Relaxed point defects in MgLa4Si3O13 (P63)

Each is one defect in a periodic cell, named by the atoms that it adds and removes. Nearby atoms may have rearranged, and its site needn't be the most stable one. Unless it was free, the lattice is the bulk crystal's, which may come from another functional.

O in place of one Mg atom (La16Mg3O53Si12, charge -3, atomic moments summing to 0.9 μB), loosely relaxed in r2SCAN:
84
Lattice="9.5618 0 0 4.7809 8.2808 0 0 0 13.9768" pbc="T T T"
La 4.752 2.762 0.089
O 3.075 0.93 0.519
O 7.189 2.201 0.513
O 4.044 5.168 0.511
O 9.546 0.019 1.296
La 10.548 2.126 1.713
O 8.702 3.993 1.825
La 6.09 6.396 1.765
La 12.019 8.095 1.773
Si 3.682 0.331 1.916
Si 7.417 3.044 1.901
Si 3.209 4.934 1.901
O 11.298 5.554 1.861
O 8.66 7.027 1.854
O 5.044 1.173 2.188
O 3.253 3.332 2.165
O 6.016 3.819 2.174
O 2.505 0.627 3.02
O 7.737 1.894 3.027
O 4.041 5.804 3.015
La 9.543 5.524 3.492
Mg 4.772 2.771 3.648
O 10.301 3.101 3.952
O 7.079 6.091 3.965
O 11.264 7.399 3.976
O 14.319 8.279 4.871
O 5.47 1.352 5.113
O 3.183 2.89 5.097
O 5.636 4.11 5.104
La 2.229 0.141 5.325
La 8.316 1.894 5.33
Si 11.214 3.388 5.272
Si 6.857 5.161 5.286
La 3.735 6.257 5.329
Si 10.566 8.054 5.299
O 8.28 4.457 5.622
O 11.088 4.973 5.601
O 9.252 7.16 5.635
O 10.502 2.457 6.416
O 6.42 6.255 6.424
O 11.735 7.895 6.437
La 4.759 2.795 7.102
Mg 9.556 5.546 7.12
O 3.127 0.935 7.428
O 7.167 2.284 7.42
O 3.986 5.116 7.417
O 9.57 0.085 8.148
O 11.131 5.489 8.519
O 8.708 4.176 8.581
O 8.799 6.947 8.593
Si 3.726 0.249 8.797
La 10.562 2.054 8.803
Si 7.471 3.143 8.787
Si 3.079 4.968 8.821
La 6.003 6.461 8.784
La 12.116 8.176 8.809
O 3.26 3.361 9.099
O 5.03 1.137 9.176
O 6.06 3.851 9.164
O 3.886 6.087 9.72
O 7.931 1.987 9.842
O 2.486 0.42 9.85
Mg 4.73 2.779 10.634
La 9.568 5.512 10.665
O 6.964 6.158 10.902
O 11.305 7.438 10.916
O 10.194 2.903 10.964
O 11.876 4.665 11.027
O 14.258 8.205 11.738
O 5.732 1.521 12.025
O 5.327 4.273 12.008
O 3.181 2.513 12.086
Si 11.299 3.342 12.125
O 8.03 4.238 12.189
Si 6.704 5.146 12.154
O 9.128 7.461 12.217
Si 10.566 8.178 12.177
La 2.156 0.134 12.314
La 8.352 1.875 12.301
La 3.603 6.227 12.263
O 11.008 4.816 12.875
O 10.547 2.359 13.339
O 6.465 6.168 13.41
O 11.599 7.882 13.414

O in place of one Si atom (La16Mg4O53Si11, charge +2), loosely relaxed in r2SCAN:
84
Lattice="9.5618 0 0 4.7809 8.2808 0 0 0 13.9768" pbc="T T T"
La 4.766 2.727 0.024
Mg 9.594 5.426 0.07
O 7.17 2.217 0.441
O 4.007 5.069 0.449
O 2.997 0.859 0.512
O 4.785 8.258 1.294
O 8.97 6.855 1.414
O 8.694 4.11 1.602
O 11.131 5.305 1.594
Si 3.844 0.105 1.655
La 5.902 6.302 1.678
La 10.508 2.053 1.76
Si 7.456 3.078 1.803
Si 3.093 4.818 1.795
La 12.071 8.107 1.77
O 5.052 1.073 2.088
O 3.224 3.228 2.128
O 6.054 3.794 2.218
O 7.929 1.94 2.886
O 3.817 5.791 2.9
O 2.691 0.072 2.954
Mg 4.747 2.668 3.52
La 9.548 5.538 3.525
O 7.353 6.984 3.552
O 10.303 3.155 3.933
O 11.185 7.348 3.919
O 4.794 8.231 4.809
O 5.486 1.368 5.028
O 3.215 2.976 5.068
O 5.628 4.213 5.123
O 6.737 5.137 5.122
La 8.313 1.801 5.271
Si 11.213 3.396 5.278
La 3.707 6.228 5.285
Si 10.555 8.06 5.265
O 7.986 4.483 5.374
La 2.221 0.192 5.475
O 10.975 4.96 5.66
O 9.253 7.18 5.679
O 6.452 6.105 6.201
O 10.525 2.379 6.364
O 11.772 7.911 6.361
La 4.819 2.768 7.126
Mg 9.654 5.678 7.184
O 7.239 2.241 7.374
O 4.057 5.142 7.421
O 3.134 0.976 7.483
O 4.911 8.238 8.151
O 8.753 4.208 8.458
O 11.21 5.542 8.574
O 8.786 6.959 8.584
Si 7.544 3.151 8.704
Si 3.777 0.267 8.821
La 10.616 2.033 8.807
Si 3.147 4.953 8.775
La 6.075 6.337 8.792
La 12.176 8.177 8.78
O 5.111 1.135 9.138
O 3.248 3.373 9.144
O 6.114 3.828 9.096
O 8.033 2.041 9.81
O 2.588 0.446 9.925
O 3.913 5.904 9.872
Mg 4.796 2.757 10.602
La 9.573 5.539 10.561
O 10.311 3.153 10.921
O 7.114 6.052 10.899
O 11.284 7.369 10.898
O 9.524 0.021 11.736
O 5.591 1.369 12.04
O 5.616 4.103 12.033
O 3.166 2.774 12.078
La 8.294 1.919 12.246
Si 6.841 5.146 12.236
Si 10.6 8.05 12.225
La 2.218 0.121 12.267
Si 11.224 3.361 12.263
La 3.738 6.271 12.259
O 9.245 7.202 12.509
O 8.272 4.47 12.611
O 11.121 4.95 12.6
O 6.349 6.255 13.343
O 10.461 2.455 13.402
O 11.739 7.843 13.39

O in place of one Si atom (La16Mg4O53Si11, charge -2), loosely relaxed in r2SCAN:
84
Lattice="9.5618 0 0 4.7809 8.2808 0 0 0 13.9768" pbc="T T T"
La 4.795 2.79 0.05
Mg 9.56 5.546 0.16
O 3.163 0.967 0.356
O 7.209 2.265 0.373
O 3.976 5.103 0.387
O 0.019 0.008 1.227
O 11.129 5.437 1.545
O 8.823 6.985 1.495
O 8.659 4.202 1.558
Si 3.779 0.283 1.717
Si 7.465 3.123 1.745
La 10.562 2.022 1.824
Si 3.081 4.911 1.752
La 12.12 8.108 1.844
La 6.071 6.391 1.884
O 5.115 1.147 2.067
O 3.219 3.334 2.118
O 6.026 3.798 2.083
O 2.627 0.586 2.831
O 7.974 1.979 2.803
O 3.827 5.878 2.84
Mg 4.699 2.684 3.549
La 9.338 5.518 3.657
O 7.245 6.379 3.763
O 10.311 3.146 3.941
O 11.122 7.312 3.893
O 14.322 8.27 4.497
O 7.038 3.868 4.6
O 5.629 4.039 4.99
O 5.491 1.282 5.081
O 3.212 3.03 5.084
La 7.069 8.223 5.244
La 8.342 1.791 5.257
Si 11.197 3.377 5.301
La 4.064 6.218 5.275
Si 10.626 7.979 5.29
O 8.048 4.269 5.566
O 10.932 4.907 5.753
O 9.339 7.114 5.78
O 11.89 7.858 6.334
O 10.518 2.323 6.365
O 6.062 6.678 6.492
La 4.8 2.751 7.044
Mg 9.662 5.622 7.205
O 3.125 0.945 7.443
O 7.226 2.174 7.437
O 4.007 5.108 7.438
O 9.502 0.105 8.456
O 8.738 4.176 8.493
O 11.185 5.491 8.627
O 8.852 6.973 8.616
Si 7.494 3.15 8.725
La 6.01 6.415 8.681
Si 3.757 0.277 8.791
La 10.602 2.049 8.767
Si 3.134 4.922 8.801
La 12.08 8.191 8.778
O 6.069 3.862 9.04
O 5.078 1.163 9.137
O 3.235 3.34 9.152
O 2.582 0.452 9.915
O 7.905 2.1 9.912
O 3.878 5.86 9.912
Mg 4.795 2.781 10.585
La 9.561 5.543 10.583
O 10.313 3.163 10.916
O 7.153 6.074 10.896
O 11.27 7.385 10.924
O 9.552 0.029 11.791
O 5.56 1.37 12.04
O 3.187 2.843 12.031
O 5.643 4.133 12.006
Si 6.864 5.178 12.235
La 2.245 0.125 12.288
La 8.331 1.928 12.274
Si 11.238 3.386 12.252
La 3.769 6.289 12.289
Si 10.606 8.066 12.259
O 8.291 4.483 12.599
O 11.122 4.976 12.576
O 9.275 7.182 12.562
O 10.503 2.461 13.382
O 6.395 6.271 13.357
O 11.762 7.878 13.402

O in place of one Si atom (La16Mg4O53Si11, charge -4), loosely relaxed in r2SCAN:
84
Lattice="9.5618 0 0 4.7809 8.2808 0 0 0 13.9768" pbc="T T T"
La 4.812 2.765 0.041
Mg 9.59 5.485 0.149
O 3.238 0.933 0.278
O 3.974 5.022 0.33
O 7.216 2.244 0.365
O 14.32 8.279 1.104
O 8.902 6.941 1.409
O 8.705 4.162 1.522
O 11.152 5.397 1.495
Si 3.813 0.216 1.642
Si 7.475 3.135 1.715
Si 3.097 4.88 1.712
La 10.554 1.947 1.79
La 6.102 6.403 1.917
La 12.144 8.091 1.888
O 6.05 3.829 2.044
O 5.093 1.114 2.09
O 3.229 3.309 2.098
O 2.56 0.399 2.658
O 3.841 5.912 2.73
O 7.918 2.021 2.82
Mg 4.698 2.69 3.557
La 9.464 5.419 3.736
O 10.322 3.048 3.836
O 7.309 6.249 3.753
O 11.216 7.278 3.903
O 0.069 0.048 4.303
O 3.104 2.269 4.833
O 5.059 4.023 4.992
O 5.709 1.282 5.073
Si 11.343 3.175 5.115
La 7.133 8.192 5.126
La 8.383 2.026 5.228
La 4.08 6.135 5.227
O 11.613 4.733 5.348
Si 10.756 7.969 5.301
O 8.635 4.286 5.593
O 9.446 7.112 5.764
O 10.575 2.353 6.326
O 11.996 7.833 6.352
O 6.573 6.149 6.536
La 4.783 2.857 6.842
O 5.696 7.338 6.798
Mg 9.058 5.54 7.07
O 3.157 0.939 7.394
O 7.227 2.191 7.472
O 4.023 5.225 7.521
O 8.613 4.185 8.618
O 11.129 5.429 8.625
O 8.772 6.949 8.609
La 10.612 2.049 8.667
La 11.982 8.17 8.728
O 9.395 0.151 8.79
Si 3.731 0.271 8.752
Si 7.385 3.135 8.799
Si 3.085 4.882 8.798
La 5.909 6.414 8.873
O 3.19 3.286 9.065
O 5.96 3.852 9.065
O 5.054 1.096 9.199
O 2.535 0.432 9.869
O 7.719 2.115 10.019
O 3.806 5.716 10.015
Mg 4.799 2.752 10.521
La 9.564 5.52 10.543
O 10.309 3.114 10.873
O 7.143 6.058 10.944
O 11.292 7.369 10.934
O 4.795 8.251 11.857
O 3.201 2.826 11.971
O 5.669 4.096 12.031
O 5.541 1.339 12.058
Si 11.247 3.35 12.197
La 2.261 0.106 12.252
La 8.335 1.87 12.269
Si 6.886 5.138 12.274
La 3.747 6.266 12.325
Si 10.593 8.037 12.254
O 11.116 4.933 12.538
O 9.26 7.147 12.508
O 8.316 4.438 12.598
O 10.537 2.415 13.333
O 6.444 6.232 13.398
O 11.72 7.84 13.423

O in place of one Si atom (La16Mg4O53Si11, charge +1, atomic moments summing to 0.9 μB), loosely relaxed in r2SCAN:
84
Lattice="9.5618 0 0 4.7809 8.2808 0 0 0 13.9768" pbc="T T T"
La 4.798 2.733 0.042
Mg 9.618 5.392 0.094
O 7.204 2.206 0.428
O 3.039 0.865 0.491
O 4.018 5.052 0.455
O 4.807 8.244 1.264
O 9.031 6.856 1.389
Si 3.881 0.1 1.632
O 8.713 4.108 1.599
O 11.155 5.276 1.602
La 5.917 6.291 1.698
La 10.526 2.015 1.799
Si 7.475 3.074 1.787
Si 3.118 4.8 1.81
La 12.106 8.092 1.793
O 5.081 1.063 2.097
O 3.244 3.211 2.15
O 6.059 3.779 2.164
O 2.703 0.029 2.896
O 7.942 1.929 2.862
O 3.836 5.791 2.9
Mg 4.718 2.612 3.545
La 9.615 5.525 3.534
O 7.428 6.961 3.513
O 10.312 3.154 3.935
O 11.202 7.341 3.922
O 14.327 8.263 4.626
O 6.599 4.889 4.677
O 5.501 4.098 4.945
O 7.781 4.298 4.943
O 5.488 1.314 5.058
O 3.198 2.92 5.098
La 8.326 1.756 5.269
Si 11.208 3.361 5.302
La 3.884 6.259 5.346
Si 10.582 8.011 5.29
La 2.212 0.071 5.513
O 10.974 4.92 5.701
O 9.3 7.108 5.718
O 10.484 2.343 6.365
O 6.174 6.519 6.434
O 11.816 7.889 6.374
La 4.789 2.765 7.125
Mg 9.747 5.714 7.234
O 7.22 2.281 7.368
O 4.013 5.105 7.441
O 3.14 0.989 7.512
O 9.562 0.089 8.298
O 8.739 4.259 8.416
O 11.206 5.52 8.634
O 8.881 7.013 8.63
Si 7.524 3.21 8.686
La 6.04 6.394 8.716
La 10.603 2.076 8.804
Si 3.149 4.945 8.819
La 12.124 8.21 8.815
Si 3.788 0.304 8.855
O 6.094 3.88 9.065
O 5.108 1.196 9.18
O 3.249 3.37 9.2
O 8 2.125 9.822
O 2.582 0.462 9.94
O 3.905 5.913 9.898
Mg 4.806 2.79 10.602
La 9.567 5.566 10.585
O 7.137 6.061 10.906
O 11.298 7.38 10.935
O 10.308 3.156 10.955
O 9.511 0.04 11.789
O 5.633 4.105 12.034
O 5.616 1.384 12.059
O 3.177 2.793 12.102
La 8.299 1.946 12.249
Si 6.851 5.157 12.233
La 2.216 0.129 12.262
Si 11.234 3.375 12.287
La 3.747 6.276 12.272
Si 10.598 8.062 12.251
O 9.229 7.23 12.495
O 8.279 4.483 12.632
O 11.128 4.966 12.616
O 6.354 6.26 13.347
O 10.479 2.475 13.436
O 11.721 7.826 13.423

O in place of one Si atom (La16Mg4O53Si11, charge -1, atomic moments summing to 0.9 μB), loosely relaxed in r2SCAN:
84
Lattice="9.5618 0 0 4.7809 8.2808 0 0 0 13.9768" pbc="T T T"
La 4.791 2.77 0.051
Mg 9.567 5.527 0.133
O 3.134 0.941 0.383
O 7.215 2.243 0.404
O 3.994 5.112 0.407
O 0.009 0.004 1.238
O 8.843 6.958 1.506
O 8.687 4.181 1.569
O 11.14 5.436 1.571
Si 3.77 0.252 1.728
La 10.574 2.011 1.824
Si 7.47 3.126 1.759
Si 3.096 4.902 1.766
La 6.025 6.378 1.801
La 12.1 8.133 1.822
O 5.092 1.136 2.081
O 3.218 3.318 2.117
O 6.035 3.812 2.095
O 2.611 0.491 2.857
O 7.944 2.001 2.854
O 3.842 5.859 2.863
Mg 4.693 2.661 3.536
La 9.469 5.535 3.599
O 7.257 6.321 3.751
O 10.308 3.174 3.941
O 11.156 7.332 3.894
O 9.53 0.007 4.539
O 7.002 4.236 4.592
O 5.647 4.06 4.981
O 5.5 1.304 5.069
O 3.228 3.033 5.08
La 8.345 1.783 5.257
Si 11.213 3.383 5.298
La 3.988 6.226 5.291
Si 10.62 8.001 5.282
La 7.048 8.226 5.293
O 7.917 4.295 5.654
O 10.96 4.924 5.733
O 9.332 7.116 5.737
O 11.872 7.869 6.338
O 10.517 2.337 6.355
O 6.073 6.614 6.433
La 4.804 2.741 7.075
Mg 9.686 5.643 7.204
O 3.128 0.942 7.437
O 7.231 2.168 7.427
O 4.012 5.093 7.435
O 9.519 0.083 8.402
O 8.75 4.173 8.465
O 11.192 5.498 8.619
O 8.853 6.971 8.6
Si 7.508 3.148 8.713
La 6.022 6.395 8.666
Si 3.758 0.272 8.789
La 10.594 2.044 8.774
Si 3.137 4.921 8.801
La 12.093 8.193 8.79
O 6.081 3.852 9.039
O 5.076 1.162 9.134
O 3.235 3.338 9.155
O 2.577 0.445 9.905
O 7.937 2.095 9.893
O 3.889 5.863 9.901
Mg 4.793 2.778 10.593
La 9.56 5.54 10.579
O 10.315 3.162 10.924
O 7.149 6.064 10.886
O 11.267 7.378 10.924
O 9.544 0.03 11.794
O 5.561 1.366 12.044
O 3.185 2.837 12.047
O 5.638 4.123 12.013
Si 6.86 5.171 12.225
La 2.246 0.127 12.271
La 8.325 1.928 12.275
Si 11.235 3.382 12.265
La 3.761 6.285 12.275
Si 10.601 8.059 12.259
O 8.285 4.48 12.604
O 11.117 4.97 12.597
O 9.269 7.18 12.563
O 6.386 6.269 13.344
O 10.499 2.454 13.396
O 11.755 7.869 13.404

O in place of one Si atom (La16Mg4O53Si11, charge -3, atomic moments summing to 0.9 μB), loosely relaxed in r2SCAN:
84
Lattice="9.5618 0 0 4.7809 8.2808 0 0 0 13.9768" pbc="T T T"
La 4.792 2.813 0.058
Mg 9.562 5.528 0.144
O 3.213 0.975 0.301
O 7.189 2.285 0.384
O 3.95 5.085 0.356
O 9.543 0.04 1.169
O 8.868 6.99 1.449
O 11.11 5.428 1.528
O 8.678 4.183 1.555
Si 3.78 0.279 1.676
Si 3.069 4.925 1.732
La 10.526 2.022 1.843
Si 7.45 3.144 1.76
La 12.106 8.118 1.841
La 6.062 6.448 1.919
O 5.077 1.164 2.1
O 3.196 3.357 2.134
O 6.035 3.854 2.098
O 2.555 0.52 2.717
O 7.925 1.977 2.804
O 3.802 5.944 2.772
Mg 4.645 2.733 3.594
La 9.396 5.515 3.636
O 7.331 6.395 3.738
O 10.205 3.134 3.948
O 11.161 7.306 3.891
O 0.041 0 4.424
O 7.52 3.997 4.79
O 3.011 2.507 4.992
O 5.056 4.084 5.013
O 5.555 1.261 5.084
La 7.123 8.229 5.227
La 8.33 1.748 5.255
Si 11.16 3.243 5.277
La 4.086 6.155 5.272
Si 10.667 7.96 5.295
O 11.158 4.799 5.724
O 8.395 4.265 5.807
O 9.398 7.07 5.779
O 11.927 7.861 6.339
O 10.41 2.302 6.404
O 6.13 6.671 6.521
La 4.786 2.832 6.902
Mg 9.68 5.556 7.155
O 3.127 0.953 7.438
O 7.219 2.194 7.445
O 4.024 5.186 7.494
O 9.477 0.101 8.502
O 8.729 4.182 8.546
O 11.172 5.49 8.621
O 8.869 6.987 8.615
Si 7.473 3.157 8.743
La 6.002 6.425 8.691
Si 3.773 0.297 8.778
La 10.6 2.051 8.762
Si 3.125 4.926 8.816
La 12.038 8.202 8.765
O 3.212 3.34 9.132
O 6.057 3.883 9.055
O 5.085 1.168 9.17
O 2.585 0.453 9.903
O 7.871 2.104 9.931
O 3.845 5.836 9.964
Mg 4.802 2.802 10.542
La 9.554 5.562 10.568
O 10.299 3.167 10.922
O 7.146 6.091 10.916
O 11.276 7.4 10.926
O 9.545 0.05 11.803
O 5.565 1.394 12.044
O 3.186 2.867 12.016
O 5.648 4.14 12.021
Si 11.237 3.403 12.247
Si 10.592 8.086 12.247
La 2.242 0.14 12.268
La 8.32 1.939 12.279
Si 6.861 5.19 12.251
La 3.761 6.306 12.296
O 9.256 7.206 12.523
O 8.29 4.497 12.612
O 11.109 4.992 12.57
O 10.51 2.477 13.383
O 6.397 6.286 13.372
O 11.733 7.885 13.403

La in place of one O atom (La17Mg4O51Si12, charge +1), loosely relaxed in r2SCAN:
84
Lattice="9.5618 0 0 4.7809 8.2808 0 0 0 13.9768" pbc="T T T"
La 4.756 2.727 0.048
Mg 9.527 5.465 0.074
O 3.062 0.903 0.415
O 7.145 2.201 0.422
O 3.997 5.076 0.373
O 9.531 0.039 1.168
O 8.678 4.134 1.532
O 11.093 5.443 1.47
O 8.732 6.916 1.537
Si 3.052 4.933 1.704
La 5.959 6.381 1.673
La 12.063 8.152 1.74
Si 3.703 0.224 1.753
La 10.558 2.017 1.83
Si 7.437 3.111 1.756
O 5.019 1.106 2.112
O 6.019 3.819 2.087
O 3.161 3.373 2.151
O 3.745 5.997 2.739
O 7.927 1.974 2.832
O 2.547 0.427 2.899
La 9.475 5.527 3.43
Mg 4.587 2.734 3.517
O 6.916 6.097 3.803
O 11.274 7.417 3.905
O 10.249 3.15 3.97
O 5.073 4.306 4.717
O 9.509 0.054 4.837
Si 6.625 4.844 4.894
O 5.532 1.417 5.015
La 3.762 6.28 5.146
La 2.216 0.002 5.246
La 8.247 1.958 5.183
O 3.011 2.694 5.179
Si 10.552 8.11 5.174
Si 11.132 3.396 5.325
O 9.259 7.152 5.503
O 11.06 5.02 5.601
O 6.495 6.053 6.286
O 10.25 2.721 6.538
O 11.583 7.835 6.461
La 8.38 4.69 6.887
La 4.849 2.828 6.971
Mg 10.526 6.323 7.082
O 3.092 0.89 7.359
O 4.021 5.184 7.388
O 7.462 2.175 7.624
O 0.088 0.049 8.351
O 8.958 6.888 8.364
Si 3.836 0.2 8.644
O 11.264 5.452 8.653
La 10.729 2.039 8.814
Si 3.229 4.909 8.788
La 6.048 6.443 8.789
La 12.218 8.173 8.923
O 5.149 1.091 8.959
Si 7.418 2.957 9.068
O 3.325 3.328 9.127
O 6.073 3.845 9.052
O 8.765 3.873 9.054
O 2.71 0.292 9.828
O 3.957 5.879 9.882
O 7.576 1.871 10.237
Mg 4.788 2.691 10.627
La 9.626 5.469 10.633
O 7.195 5.995 10.865
O 11.242 7.335 10.915
O 10.348 3.025 10.971
O 4.874 8.242 11.723
O 3.204 2.76 12.042
O 5.637 4.067 11.994
O 5.371 1.26 12.07
La 2.361 0.078 12.235
Si 6.875 5.092 12.202
Si 11.276 3.333 12.279
La 3.815 6.252 12.271
Si 10.597 8.006 12.264
La 8.434 1.822 12.439
O 11.178 4.933 12.534
O 8.296 4.408 12.602
O 9.325 7.061 12.649
O 6.398 6.222 13.292
O 11.832 7.898 13.332
O 10.544 2.494 13.471

La in place of one O atom (La17Mg4O51Si12, charge +3), loosely relaxed in r2SCAN:
84
Lattice="9.5618 0 0 4.7809 8.2808 0 0 0 13.9768" pbc="T T T"
La 4.742 2.74 0.083
Mg 9.504 5.523 0.077
O 3.027 0.907 0.427
O 7.152 2.197 0.415
O 3.991 5.07 0.411
O 14.31 8.268 1.165
O 8.709 4.083 1.539
O 11.115 5.424 1.515
O 8.76 6.89 1.514
Si 3.695 0.196 1.748
La 12.045 8.13 1.695
La 10.562 1.965 1.757
Si 7.451 3.075 1.766
Si 3.072 4.896 1.751
La 5.966 6.372 1.762
O 5.013 1.083 2.087
O 6.041 3.797 2.119
O 3.177 3.333 2.18
O 7.899 1.923 2.847
O 3.793 5.918 2.806
O 2.532 0.333 2.897
La 9.555 5.444 3.354
Mg 4.715 2.687 3.503
O 11.214 7.317 3.837
O 7.102 6.035 3.892
O 10.189 2.948 3.955
O 5.331 4.155 4.893
O 4.864 8.141 4.921
O 5.577 1.349 4.977
Si 6.844 4.813 4.987
O 3.051 2.532 5.107
Si 10.648 8.052 5.143
La 8.305 1.702 5.182
Si 11.177 3.246 5.214
La 3.729 6.136 5.165
La 7.084 8.204 5.288
O 11.146 4.872 5.355
O 9.402 7.155 5.747
O 11.812 7.89 6.33
O 6.822 5.742 6.425
O 10.294 2.701 6.522
La 4.753 2.715 6.948
La 9.053 4.82 6.913
O 7.386 2.633 7.298
O 4.049 5.136 7.374
O 3.029 0.941 7.476
Mg 10.396 7.245 7.547
O 11.155 5.629 8.417
O 5.169 8.11 8.351
O 5.382 0.669 8.514
O 8.636 6.905 8.549
Si 3.808 0.254 8.743
Si 3.071 4.928 8.669
La 6.102 6.062 8.763
La 1.158 1.938 8.887
Si 7.3 3.031 8.881
O 3.074 3.35 8.972
O 8.256 4.343 9.005
O 5.785 3.469 9.211
La 12.634 8.054 9.21
O 7.969 1.943 9.86
O 3.807 5.767 9.873
O 3.072 0.741 10.091
Mg 4.601 2.82 10.747
La 9.494 5.58 10.695
O 10.283 3.206 10.898
O 7.055 6.154 10.947
O 11.177 7.338 10.911
O 9.384 0 11.467
O 5.533 1.399 11.979
O 3.126 2.916 12.102
O 5.55 4.179 12.05
Si 10.544 8.093 12.23
La 2.172 0.147 12.292
La 8.264 1.932 12.312
Si 11.158 3.397 12.273
Si 6.773 5.21 12.267
La 3.697 6.214 12.328
O 8.201 4.514 12.62
O 9.214 7.235 12.604
O 11.017 4.971 12.656
O 10.429 2.378 13.33
O 11.75 7.911 13.321
O 6.299 6.332 13.359

La in place of one O atom (La17Mg4O51Si12, charge +5), loosely relaxed in r2SCAN:
84
Lattice="9.5618 0 0 4.7809 8.2808 0 0 0 13.9768" pbc="T T T"
Mg 9.562 5.53 0.007
O 3.174 0.989 0.236
O 7.17 2.201 0.251
O 4.062 5.065 0.254
La 9.516 0.019 0.544
Si 3.358 0.177 1.629
Si 7.719 2.828 1.646
O 8.697 4.14 1.575
Si 3.24 5.281 1.64
O 11.175 5.463 1.562
O 8.796 6.959 1.562
La 11.015 2.757 1.899
La 6.433 5.662 1.892
La 11.21 8.168 1.912
O 1.831 0.139 2.232
O 8.491 1.543 2.314
O 3.962 6.615 2.266
O 4.421 1.108 2.45
O 6.344 3.306 2.389
O 3.505 3.882 2.441
Mg 4.773 2.764 3.717
La 9.558 5.517 3.782
O 10.249 3.173 3.977
O 7.192 6.105 3.971
O 11.251 7.279 3.979
O 4.784 8.269 4.93
O 5.68 1.35 4.994
O 3.118 2.693 5.003
O 5.552 4.241 4.986
La 2.233 0.149 5.282
La 8.319 1.849 5.266
Si 11.222 3.335 5.323
Si 6.843 5.173 5.312
La 3.796 6.264 5.268
Si 10.624 8.047 5.322
O 8.253 4.442 5.623
O 11.136 4.921 5.642
O 9.29 7.185 5.639
O 10.463 2.379 6.389
O 6.408 6.304 6.388
O 11.828 7.86 6.392
La 4.787 2.758 7.036
Mg 9.566 5.522 7.163
O 3.134 0.908 7.342
O 7.211 2.259 7.33
O 4.008 5.114 7.337
O 0.013 0.001 8.368
O 8.722 4.178 8.554
O 11.153 5.456 8.561
O 8.823 6.924 8.565
Si 3.77 0.237 8.69
La 10.577 2.037 8.742
Si 7.482 3.141 8.677
Si 3.11 4.903 8.685
La 6.046 6.388 8.737
La 12.088 8.132 8.742
O 5.078 1.125 9.073
O 3.232 3.33 9.079
O 6.062 3.825 9.077
O 2.57 0.43 9.796
O 7.928 2.002 9.775
O 3.872 5.858 9.785
Mg 4.789 2.756 10.428
La 9.565 5.525 10.504
O 10.237 3.043 10.997
O 7.083 6.18 10.993
O 11.377 7.337 11
La 8.193 2.108 12.042
La 2.485 0.139 12.061
O 5.59 1.312 12.052
O 3.133 2.81 12.058
O 5.646 4.172 12.054
La 3.645 6.038 12.056
Si 11.16 3.299 12.321
Si 6.842 5.255 12.317
Si 10.689 8.012 12.32
O 14.325 8.278 12.334
O 8.263 4.519 12.62
O 11.077 4.898 12.623
O 9.336 7.151 12.61
O 10.425 2.434 13.545
O 6.466 6.322 13.542
O 11.785 7.788 13.56
La 4.797 2.761 13.891

La in place of one O atom (La17Mg4O51Si12, charge -1), loosely relaxed in r2SCAN:
84
Lattice="9.5618 0 0 4.7809 8.2808 0 0 0 13.9768" pbc="T T T"
La 4.756 2.783 0.08
Mg 9.548 5.519 0.093
O 3.12 0.942 0.399
O 7.154 2.223 0.43
O 3.993 5.114 0.382
O 9.513 0.081 1.132
O 8.718 4.167 1.509
O 11.124 5.484 1.505
O 8.816 6.95 1.525
Si 3.724 0.24 1.743
Si 7.464 3.165 1.74
Si 3.08 4.979 1.735
La 5.985 6.433 1.693
La 10.553 2.027 1.829
La 12.069 8.199 1.771
O 6.045 3.884 2.026
O 5.001 1.149 2.181
O 3.193 3.414 2.163
O 3.799 6.066 2.725
O 2.5 0.378 2.813
O 7.927 2.048 2.842
La 9.539 5.531 3.504
Mg 4.598 2.725 3.552
O 6.965 6.079 3.77
O 10.324 3.141 3.914
O 11.306 7.456 3.891
O 9.573 0.254 4.703
O 5.079 4.306 4.672
Si 6.616 4.872 4.913
O 3.111 2.447 5.031
O 5.721 1.428 5.128
La 3.974 6.421 5.126
La 2.275 0.022 5.226
La 8.334 2.206 5.232
Si 11.328 3.335 5.188
O 11.626 4.931 5.212
Si 10.641 8.104 5.214
O 9.289 7.217 5.459
O 6.29 6.198 6.153
O 11.65 7.623 6.45
O 10.483 2.841 6.515
Mg 10.877 5.833 6.747
La 4.942 2.82 7.017
La 8.296 4.872 6.963
O 2.916 0.82 7.419
O 3.953 5.137 7.446
O 7.408 2.14 7.64
O 4.826 8.227 8.319
O 11.186 5.406 8.629
O 8.593 6.811 8.566
Si 3.712 0.159 8.68
La 5.971 6.231 8.746
O 5.143 0.902 8.763
La 10.617 1.965 8.791
Si 3.138 4.826 8.831
La 12.149 8.084 8.846
Si 7.357 2.897 9.099
O 3.227 3.248 9.137
O 8.652 3.875 9.11
O 5.921 3.581 9.362
O 2.754 0.51 9.968
O 3.853 5.76 9.957
O 7.703 1.735 10.175
La 9.534 5.49 10.624
Mg 4.662 2.74 10.702
O 7.097 6.031 10.912
O 11.205 7.328 10.918
O 10.335 3.043 10.977
O 4.821 8.234 11.798
O 5.368 1.303 12.037
O 3.18 2.872 12.107
O 5.588 4.123 12.119
La 2.308 0.116 12.248
Si 10.554 8.034 12.243
Si 11.223 3.372 12.299
Si 6.841 5.133 12.255
La 3.751 6.254 12.292
La 8.393 1.832 12.406
O 8.264 4.426 12.598
O 11.086 4.962 12.593
O 9.268 7.109 12.627
O 11.759 7.923 13.346
O 6.433 6.271 13.358
O 10.514 2.474 13.463
